Relaxed surfaces of DyRh2Si2 (P4/nmm)

Miller indices refer to the conventional cell with roughly a = 4.1 Å, c = 9.8 Å. A slab's termination, or an adsorbate's site, needn't be the most stable one. Unless it was free, the lattice is the bulk crystal's, which may come from another functional.

A (112) slab (10 Dy, 20 Rh and 20 Si atoms), relaxed in r2SCAN:
50
Lattice="5.7899 0 0 0 11.3329 0 0 0 26.5062" pbc="T T F"
Si 0 10.237 7.769
Rh 0 4.325 7.93
Si 1.724 2.799 8.232
Si 4.066 2.799 8.232
Dy 2.895 11.202 8.313
Rh 1.415 8.481 8.419
Rh 4.375 8.481 8.419
Rh 0 1.157 8.478
Dy 2.895 5.666 8.453
Si 0 6.578 8.793
Si 2.895 8.788 10.202
Rh 2.895 2.963 10.401
Si 1.295 1.22 10.509
Si 4.495 1.22 10.509
Dy 0 4.119 10.621
Rh 1.43 6.897 10.787
Rh 4.36 6.897 10.787
Dy 0 9.777 10.777
Rh 2.895 10.929 11.334
Si 2.895 5.11 11.414
Rh 0 1.564 12.498
Si 0 7.276 12.686
Dy 2.895 8.34 13.193
Dy 2.895 2.494 13.314
Rh 1.425 5.417 13.253
Rh 4.365 5.417 13.253
Si 1.381 11.083 13.253
Si 4.409 11.083 13.253
Si 0 3.558 13.821
Rh 0 9.27 14.009
Si 2.895 5.724 15.092
Rh 2.895 11.238 15.172
Dy 0 1.057 15.729
Rh 1.43 3.936 15.719
Rh 4.36 3.936 15.719
Dy 0 6.714 15.885
Si 1.295 9.613 15.998
Si 4.495 9.613 15.998
Rh 2.895 7.871 16.105
Si 2.895 2.046 16.305
Si 0 4.256 17.713
Rh 0 9.676 18.028
Rh 1.415 2.353 18.087
Rh 4.375 2.353 18.087
Dy 2.895 5.168 18.053
Dy 2.895 10.964 18.193
Si 1.724 8.034 18.274
Si 4.066 8.034 18.274
Rh 0 6.509 18.577
Si 0 0.597 18.737

A (001) slab (4 Dy, 8 Rh and 8 Si atoms), relaxed in r2SCAN with the first 10 atoms held:
20
Lattice="4.0941 0 0 0 4.0941 0 0 0 33.5963" pbc="T T F"
Dy 1.024 1.024 12.432
Si 3.071 3.071 13.66
Rh 3.071 1.024 14.922
Rh 1.024 3.071 14.922
Si 1.024 1.024 16.184
Dy 3.071 3.071 17.412
Rh 1.024 1.024 18.544
Si 3.071 1.024 19.793
Si 1.024 3.071 19.793
Rh 3.071 3.071 21.043
Dy 3.071 3.071 7.889
Rh 1.024 1.024 8.753
Si 3.071 1.024 10.048
Si 1.024 3.071 10.048
Rh 3.071 3.071 11.278
Dy 1.024 1.024 22.206
Si 3.071 3.071 23.431
Rh 3.071 1.024 24.663
Rh 1.024 3.071 24.663
Si 1.024 1.024 25.792

A (103) slab (10 Dy, 20 Rh and 20 Si atoms), relaxed in r2SCAN:
50
Lattice="4.0941 0 0 0 15.6769 0 0 0 26.789" pbc="T T F"
Si 3.071 2.365 7.796
Rh 1.024 10.086 7.939
Rh 3.071 15.672 7.852
Si 1.024 7.733 8.077
Dy 3.071 5.36 8.448
Dy 1.024 13.212 8.484
Rh 1.024 3.119 8.569
Si 3.071 10.889 8.642
Si 1.024 0.683 8.832
Rh 3.071 8.417 8.992
Si 3.071 14.881 10.055
Rh 1.024 6.832 10.286
Si 1.024 4.452 10.518
Rh 3.071 12.487 10.458
Dy 1.024 10.07 10.847
Dy 3.071 2.15 10.86
Rh 1.024 15.503 11.103
Si 3.071 7.658 11.247
Rh 3.071 5.24 11.506
Si 1.024 13.128 11.544
Si 3.071 11.549 12.701
Rh 1.024 3.646 12.768
Si 1.024 1.252 13.013
Rh 3.071 9.173 13.047
Dy 3.071 14.588 13.314
Dy 1.024 6.782 13.475
Rh 1.024 12.197 13.742
Si 3.071 4.442 13.776
Rh 3.071 2.047 14.021
Si 1.024 9.821 14.088
Si 3.071 8.242 15.245
Rh 1.024 0.453 15.283
Si 1.024 13.712 15.542
Rh 3.071 5.867 15.686
Dy 1.024 3.543 15.929
Dy 3.071 11.3 15.942
Si 3.071 1.241 16.271
Rh 1.024 8.883 16.331
Rh 3.071 14.538 16.503
Si 1.024 6.489 16.734
Rh 1.024 12.953 17.797
Si 3.071 5.01 17.957
Si 1.024 10.481 18.147
Rh 3.071 2.574 18.22
Dy 1.024 0.333 18.341
Dy 3.071 8.158 18.306
Si 3.071 13.637 18.712
Rh 3.071 11.284 18.85
Rh 1.024 5.698 18.937
Si 1.024 3.328 18.993

A (100) slab (6 Dy, 12 Rh and 12 Si atoms), relaxed in r2SCAN:
30
Lattice="4.0941 0 0 0 9.7422 0 0 0 25.5752" pbc="T T F"
Rh 1.024 3.524 7.497
Si 3.071 4.763 7.579
Si 1.024 1.157 7.738
Rh 3.071 0.038 7.886
Dy 1.024 7.353 7.916
Si 1.024 4.758 9.539
Rh 3.071 6.08 9.593
Dy 3.071 2.475 9.707
Si 3.071 8.465 9.831
Rh 1.024 9.701 9.817
Rh 1.024 3.683 11.689
Si 3.071 4.909 11.735
Rh 3.071 0.024 11.801
Si 1.024 1.312 11.8
Dy 1.024 7.162 11.786
Dy 3.071 2.58 13.79
Si 1.024 4.833 13.84
Si 3.071 8.43 13.776
Rh 1.024 9.718 13.774
Rh 3.071 6.059 13.886
Si 1.024 1.277 15.745
Rh 3.071 0.041 15.758
Dy 1.024 7.267 15.869
Rh 1.024 3.662 15.983
Si 3.071 4.984 16.036
Dy 3.071 2.389 17.659
Rh 1.024 9.704 17.689
Si 3.071 8.585 17.837
Si 1.024 4.979 17.996
Rh 3.071 6.218 18.078

A (104) slab (10 Dy, 20 Rh and 20 Si atoms), relaxed in r2SCAN with the first 15 atoms held:
50
Lattice="4.0941 0 0 0 19.0551 0 0 0 25.8712" pbc="T T F"
Dy 3.071 13.087 11.847
Si 1.024 8.351 11.894
Rh 1.024 10.749 11.922
Si 1.024 15.474 11.856
Rh 1.024 17.878 11.894
Rh 3.071 4.193 12.913
Si 3.071 6.592 12.941
Rh 3.071 16.119 12.941
Dy 1.024 1.856 12.988
Si 3.071 18.524 12.979
Dy 3.071 9.568 13.941
Si 1.024 11.955 13.95
Si 1.024 4.832 13.987
Rh 1.024 7.231 14.015
Rh 1.024 14.36 13.987
Si 1.024 3.55 7.847
Rh 1.024 5.881 7.917
Rh 3.071 11.397 8.703
Rh 3.071 4.08 8.792
Si 3.071 6.517 8.805
Dy 1.024 8.845 8.942
Si 3.071 13.759 8.855
Rh 1.024 14.366 9.743
Rh 1.024 2.302 9.82
Si 1.024 11.887 9.77
Si 1.024 19.011 9.802
Dy 3.071 16.611 9.9
Rh 3.071 0.539 10.829
Rh 3.071 7.819 10.82
Si 3.071 10.246 10.764
Si 3.071 2.959 10.885
Dy 1.024 5.394 10.854
Si 3.071 3.093 15.025
Rh 3.071 12.649 15.009
Dy 1.024 17.389 15.011
Rh 3.071 0.673 15.054
Si 3.071 15.041 15.083
Dy 3.071 6.117 15.902
Si 1.024 1.228 16.113
Rh 1.024 3.657 16.123
Si 1.024 8.474 16.055
Rh 1.024 10.937 16.093
Rh 3.071 9.147 16.896
Dy 1.024 13.887 17.026
Si 3.071 11.491 17.094
Rh 3.071 16.101 17.189
Si 3.071 18.519 17.166
Dy 3.071 2.368 17.888
Si 1.024 16.771 18.04
Rh 1.024 0.105 18.195

A (113) slab (10 Dy, 20 Rh and 20 Si atoms), relaxed in r2SCAN with the first 19 atoms held:
50
Lattice="5.7899 0 0 2.895 13.0514 0 0 0 25.8091" pbc="T T F"
Si 5.79 9.177 11.175
Rh 4.342 7.272 11.415
Rh 7.237 7.272 11.415
Si 5.79 5.367 11.656
Dy 2.895 10.094 11.992
Rh 2.895 1.679 12.247
Si 4.342 12.835 12.496
Si 7.237 12.835 12.496
Rh 5.79 10.939 12.745
Dy 5.79 2.524 13
Si 2.895 7.251 13.336
Rh 1.447 5.346 13.576
Rh 4.342 5.346 13.576
Si 2.895 3.441 13.817
Dy 5.79 8.168 14.153
Rh 2.895 12.804 14.408
Si 4.342 10.908 14.657
Si 7.237 10.908 14.657
Rh 2.895 9.012 14.906
Dy 5.79 1.306 7.898
Si 1.138 4.02 7.951
Si 4.652 4.02 7.951
Rh 2.895 5.483 8.076
Rh 2.895 2.499 8.374
Dy 5.79 6.664 8.856
Si 2.895 11.155 9.128
Si 2.895 7.41 9.436
Rh 4.316 9.308 9.38
Rh 7.264 9.308 9.38
Dy 5.79 12.003 9.877
Rh 5.79 3.552 10.149
Si 1.617 1.769 10.271
Si 4.173 1.769 10.271
Rh 0 0.002 10.508
Dy 2.895 4.592 10.723
Dy 2.895 0.586 15.192
Si 5.79 5.363 15.537
Rh 1.44 3.464 15.741
Rh 4.35 3.464 15.741
Si 5.79 1.532 15.918
Dy 2.895 6.135 16.294
Rh 5.79 7.431 16.727
Rh 5.79 10.519 16.663
Si 4.053 8.92 17.078
Si 7.527 8.92 17.078
Dy 2.895 11.749 17.222
Si 2.895 3.158 17.55
Rh 1.466 1.308 17.7
Rh 4.324 1.308 17.7
Si 5.79 12.537 17.923
